Relaxed surfaces of V12Al3C8 (P63/mcm)

Miller indices refer to the conventional cell with roughly a = 5.0 Å, c = 22.6 Å. A slab's termination, or an adsorbate's site, needn't be the most stable one. Unless it was free, the lattice is the bulk crystal's, which may come from another functional.

A (0001) slab with Al3 beyond the crystal's formula (Al9C16V24), relaxed in r2SCAN:
49
Lattice="5.0346 0 0 -2.5173 4.3601 0 0 0 37.1572" pbc="T T F"
Al 1.641 0 7.292
Al -0.821 1.421 7.292
Al 1.697 2.939 7.292
V 2.517 1.453 9.395
V 0 2.907 9.395
V 0 0 9.489
C 3.354 0 10.524
C 0.84 1.455 10.524
C -1.677 2.905 10.524
V 1.789 0 11.7
V -0.894 1.549 11.7
V 1.623 2.811 11.7
C 2.517 1.453 12.931
C 0 2.907 12.931
V 3.247 0 14.163
V 0.894 1.549 14.163
V -1.623 2.812 14.163
C 1.677 0 15.337
C -0.839 1.452 15.337
C 1.679 2.908 15.337
V 0 0 16.379
V 2.517 1.453 16.457
V 0 2.907 16.457
Al 3.379 0 18.579
Al 0.828 1.434 18.579
Al -1.689 2.926 18.579
V 2.517 1.453 20.701
V 0 2.907 20.701
V 0 0 20.779
C 1.677 0 21.82
C -0.839 1.452 21.82
C 1.679 2.908 21.82
V 3.247 0 22.994
V 0.894 1.549 22.994
V -1.623 2.812 22.994
C 2.517 1.453 24.226
C 0 2.907 24.226
V 1.789 0 25.457
V -0.894 1.549 25.457
V 1.623 2.811 25.457
C 3.354 0 26.634
C 0.84 1.455 26.634
C -1.677 2.905 26.634
V 0 0 27.668
V 2.517 1.453 27.762
V 0 2.907 27.762
Al 1.641 0 29.865
Al -0.821 1.421 29.865
Al 1.697 2.939 29.865

A (0001) slab with Al4 beyond the crystal's formula (Al16C32V48), relaxed in r2SCAN:
96
Lattice="5.0346 0 0 0 8.7202 0 0 0 37.1572" pbc="T T F"
Al 1.702 0.027 7.322
Al 4.137 1.447 7.307
Al 4.078 4.314 7.315
Al 1.73 5.747 7.329
Al 4.211 7.272 7.304
V 2.503 1.437 9.408
V 5.027 2.901 9.372
V 0.014 5.819 9.404
V 2.524 7.266 9.424
V 2.508 4.377 9.505
V 0.015 8.715 9.489
C 3.359 0.012 10.515
C 0.832 1.452 10.515
C 3.367 2.909 10.487
C 0.834 4.359 10.512
C 3.357 5.802 10.523
C 0.842 7.269 10.535
V 1.791 0.004 11.7
V 4.143 1.555 11.682
V 1.625 2.814 11.682
V 4.308 4.359 11.69
V 1.623 5.911 11.705
V 4.142 7.173 11.701
C 2.52 1.458 12.926
C 0.004 2.908 12.924
C 0 5.815 12.93
C 2.519 7.27 12.932
V 3.248 0.002 14.162
V 0.898 1.555 14.161
V 3.415 2.813 14.158
V 0.73 4.362 14.16
V 3.414 5.912 14.163
V 0.896 7.173 14.164
C 1.679 0.004 15.336
C 4.2 1.456 15.333
C 1.682 2.911 15.334
C 4.197 4.363 15.335
C 1.681 5.815 15.337
C 4.198 7.27 15.338
V 0.002 0.003 16.376
V 2.519 4.362 16.376
V 2.52 1.457 16.454
V 0.003 2.91 16.454
V 0.002 5.816 16.456
V 2.52 7.27 16.456
Al 3.383 0.003 18.579
Al 0.83 1.436 18.578
Al 3.347 2.93 18.578
Al 0.865 4.363 18.579
Al 3.347 5.796 18.579
Al 0.829 7.29 18.579
V 2.52 1.456 20.701
V 0.002 2.91 20.701
V 0.002 5.817 20.703
V 2.52 7.27 20.703
V 0.002 0.002 20.781
V 2.52 4.363 20.781
C 1.68 0.003 21.822
C 4.198 1.455 21.82
C 1.681 2.91 21.819
C 4.196 4.364 21.822
C 1.682 5.816 21.824
C 4.199 7.271 21.824
V 3.247 0.002 22.997
V 0.897 1.552 22.994
V 3.413 2.813 22.993
V 0.731 4.363 22.995
V 3.415 5.915 22.997
V 0.897 7.173 22.999
C 2.517 1.454 24.227
C 0.001 2.91 24.225
C 0.003 5.818 24.231
C 2.522 7.268 24.234
V 4.141 1.55 25.452
V 1.625 2.812 25.456
V 4.308 4.364 25.457
V 1.625 5.915 25.475
V 4.142 7.174 25.475
V 1.791 8.719 25.467
C 0.839 1.442 26.634
C 3.359 2.908 26.623
C 0.842 4.372 26.642
C 3.35 5.812 26.642
C 3.351 8.719 26.646
C 0.849 7.269 26.671
V 5.025 0.017 27.652
V 0.006 2.906 27.734
V 2.532 4.355 27.668
V 5.02 5.797 27.749
V 2.532 1.459 27.753
V 2.51 7.261 27.785
Al 4.248 1.387 29.828
Al 4.22 4.387 29.835
Al 1.62 5.807 29.85
Al 1.561 8.674 29.842
Al 1.694 2.912 29.853

A (0001) slab with Al9C6V12 beyond the crystal's formula (Al24C46V72), relaxed in r2SCAN:
142
Lattice="5.0346 0 0 0 8.7202 0 0 0 48.4558" pbc="T T F"
Al 3.363 0.006 7.296
Al 0.854 1.44 7.302
Al 3.336 2.944 7.3
Al 0.845 4.344 7.33
Al 3.317 5.807 7.314
Al 0.784 7.35 7.355
V 2.491 1.453 9.398
V 0.007 2.91 9.393
V 5.029 5.822 9.409
V 2.506 7.289 9.423
V 4.999 0.049 9.498
V 2.521 4.355 9.501
C 1.669 0.017 10.543
C 1.679 2.897 10.536
C 4.189 4.355 10.529
C 1.668 5.817 10.532
C 4.185 7.289 10.533
V 0.96 1.529 11.745
V 3.407 2.844 11.712
V 0.725 4.338 11.696
V 3.407 5.898 11.704
V 0.872 7.185 11.705
V 3.243 8.671 11.751
C 2.532 1.449 12.925
C 0.007 2.889 12.921
C 0.001 5.805 12.935
C 2.512 7.26 12.937
V 4.153 1.532 14.131
V 1.634 2.812 14.164
V 4.308 4.347 14.157
V 1.621 5.907 14.166
V 4.142 7.163 14.171
V 1.786 8.716 14.174
C 0.849 1.446 15.337
C 3.366 2.893 15.331
C 0.844 4.35 15.334
C 3.359 5.802 15.339
C 0.842 7.257 15.344
C 3.36 8.71 15.342
V 2.521 4.349 16.374
V 0.005 8.715 16.377
V 2.528 1.446 16.457
V 0.005 2.896 16.454
V 0.003 5.8 16.46
V 2.521 7.255 16.463
Al 4.211 1.428 18.578
Al 1.692 2.921 18.577
Al 4.174 4.352 18.578
Al 1.693 5.785 18.579
Al 4.212 7.281 18.58
Al 1.659 8.717 18.579
V 2.52 1.45 20.7
V 0.002 2.903 20.7
V 0.002 5.81 20.7
V 2.519 7.263 20.7
V 2.519 4.357 20.779
V 0.002 8.718 20.779
C 0.84 1.45 21.82
C 3.357 2.905 21.82
C 0.842 4.358 21.82
C 3.357 5.81 21.82
C 0.84 7.265 21.82
C 3.359 8.718 21.82
V 4.141 1.547 22.996
V 1.624 2.81 22.995
V 4.307 4.359 22.995
V 1.624 5.907 22.995
V 4.141 7.17 22.995
V 1.789 8.719 22.995
C 2.517 1.453 24.228
C 0 2.907 24.228
C 0 5.813 24.228
C 2.517 7.267 24.228
V 3.245 0.001 25.461
V 0.894 1.55 25.461
V 3.411 2.813 25.46
V 0.728 4.361 25.461
V 3.411 5.91 25.461
V 0.893 7.173 25.46
C 1.676 0.002 26.636
C 4.195 1.455 26.636
C 1.678 2.91 26.636
C 4.193 4.363 26.635
C 1.677 5.815 26.636
C 4.194 7.27 26.636
V 5.033 0.003 27.677
V 2.516 4.363 27.677
V 2.516 1.457 27.756
V 5.033 2.911 27.755
V 5.032 5.817 27.755
V 2.515 7.27 27.756
Al 3.376 0.003 29.877
Al 0.823 1.439 29.876
Al 3.342 2.935 29.877
Al 0.86 4.369 29.877
Al 3.343 5.799 29.879
Al 0.823 7.292 29.877
V 2.514 1.465 31.993
V 5.032 2.92 31.996
V 5.03 5.824 32.002
V 2.506 7.274 31.999
V 5.029 0.005 32.078
V 2.514 4.371 32.082
C 1.675 0.01 33.114
C 4.193 1.463 33.112
C 1.676 2.918 33.116
C 4.191 4.37 33.122
C 1.669 5.827 33.125
C 4.186 7.274 33.119
V 3.249 0.004 34.282
V 0.893 1.557 34.285
V 3.414 2.814 34.29
V 0.727 4.373 34.298
V 3.401 5.908 34.292
V 0.882 7.189 34.325
C 2.522 1.46 35.519
C 5.033 2.915 35.521
C 5.027 5.831 35.534
C 2.502 7.271 35.53
V 1.791 0.049 36.705
V 1.628 5.876 36.744
V 4.074 7.192 36.71
V 4.163 1.535 36.75
V 1.627 2.822 36.752
V 4.31 4.383 36.76
C 0.85 1.431 37.923
C 3.367 2.903 37.924
C 0.845 4.365 37.927
C 3.356 5.823 37.92
C 3.366 8.703 37.913
V 2.529 1.431 39.033
V 0.005 2.898 39.046
V 2.513 4.365 38.955
V 0.036 8.671 38.958
V 5.027 5.81 39.062
V 2.543 7.267 39.058
Al 4.251 1.37 41.1
Al 1.718 2.913 41.142
Al 4.189 4.376 41.126
Al 1.699 5.777 41.156
Al 4.181 7.28 41.154
Al 1.672 8.715 41.16

A (0001) slab with Al3C6V12 beyond the crystal's formula (Al9C22V36), relaxed in r2SCAN:
67
Lattice="5.0346 0 0 -2.5173 4.3601 0 0 0 45.9908" pbc="T T F"
V 3.356 0 7.367
V 0.839 1.453 7.367
V -1.678 2.907 7.367
C 1.679 0 8.398
C -0.839 1.454 8.398
C 1.678 2.906 8.398
V 0 0 9.537
V 2.517 1.453 9.538
V 0 2.907 9.538
Al 3.369 0 11.703
Al 0.833 1.443 11.703
Al -1.684 2.917 11.703
V 2.517 1.453 13.82
V 0 2.907 13.82
V 0 0 13.898
C 1.677 0 14.939
C -0.838 1.452 14.939
C 1.679 2.908 14.939
V 3.246 0 16.114
V 0.894 1.549 16.114
V -1.623 2.811 16.114
C 2.517 1.453 17.347
C 0 2.907 17.347
V 1.788 0 18.579
V -0.894 1.549 18.579
V 1.623 2.811 18.579
C 3.357 0 19.754
C 0.839 1.452 19.754
C -1.679 2.908 19.754
V 0 0 20.796
V 2.517 1.453 20.873
V 0 2.907 20.873
Al 1.656 0 22.995
Al -0.828 1.434 22.995
Al 1.689 2.926 22.995
V 2.517 1.453 25.117
V 0 2.907 25.117
V 0 0 25.195
C 3.357 0 26.237
C 0.839 1.452 26.237
C -1.679 2.908 26.237
V 1.788 0 27.412
V -0.894 1.549 27.412
V 1.623 2.811 27.412
C 2.517 1.453 28.644
C 0 2.907 28.644
V 3.246 0 29.877
V 0.894 1.549 29.877
V -1.623 2.811 29.877
C 1.677 0 31.051
C -0.838 1.452 31.051
C 1.679 2.908 31.051
V 0 0 32.093
V 2.517 1.453 32.171
V 0 2.907 32.171
Al 3.369 0 34.288
Al 0.833 1.443 34.288
Al -1.684 2.917 34.288
V 0 0 36.454
V 2.517 1.453 36.452
V 0 2.907 36.452
C 1.679 0 37.593
C -0.839 1.454 37.593
C 1.678 2.906 37.593
V 3.356 0 38.624
V 0.839 1.453 38.624
V -1.678 2.907 38.624

A (0001) slab with C8V12 beyond the crystal's formula (Al6C24V36), relaxed in r2SCAN:
66
Lattice="5.0346 0 0 -2.5173 4.3601 0 0 0 44.2111" pbc="T T F"
V 2.517 1.453 7.323
V 0 2.907 7.323
V 0 0 7.407
C 1.675 0 8.375
C -0.837 1.45 8.375
C 1.68 2.91 8.375
V 3.253 0 9.578
V 0.891 1.543 9.578
V -1.627 2.817 9.578
C 2.517 1.453 10.812
C 0 2.907 10.812
V 1.79 0 12.045
V -0.895 1.551 12.045
V 1.622 2.81 12.045
C 3.358 0 13.217
C 0.838 1.452 13.217
C -1.679 2.908 13.217
V 0 0 14.256
V 2.517 1.453 14.334
V 0 2.907 14.334
Al 1.654 0 16.458
Al -0.827 1.433 16.458
Al 1.69 2.927 16.458
V 2.517 1.453 18.579
V 0 2.907 18.579
V 0 0 18.658
C 3.357 0 19.699
C 0.839 1.453 19.699
C -1.679 2.907 19.699
V 1.788 0 20.874
V -0.894 1.548 20.874
V 1.623 2.812 20.874
C 2.517 1.453 22.106
C 0 2.907 22.106
V 3.247 0 23.338
V 0.894 1.548 23.338
V -1.623 2.812 23.338
C 1.677 0 24.512
C -0.839 1.453 24.512
C 1.679 2.907 24.512
V 0 0 25.554
V 2.517 1.453 25.632
V 0 2.907 25.632
Al 3.38 0 27.753
Al 0.827 1.433 27.753
Al -1.69 2.927 27.753
V 2.517 1.453 29.877
V 0 2.907 29.877
V 0 0 29.955
C 1.677 0 30.995
C -0.838 1.452 30.995
C 1.679 2.908 30.995
V 3.244 0 32.167
V 0.895 1.551 32.167
V -1.622 2.81 32.167
C 2.517 1.453 33.399
C 0 2.907 33.399
V 1.782 0 34.633
V -0.891 1.543 34.633
V 1.627 2.817 34.633
C 3.36 0 35.836
C 0.837 1.45 35.836
C -1.68 2.91 35.836
V 0 0 36.804
V 2.517 1.453 36.888
V 0 2.907 36.888
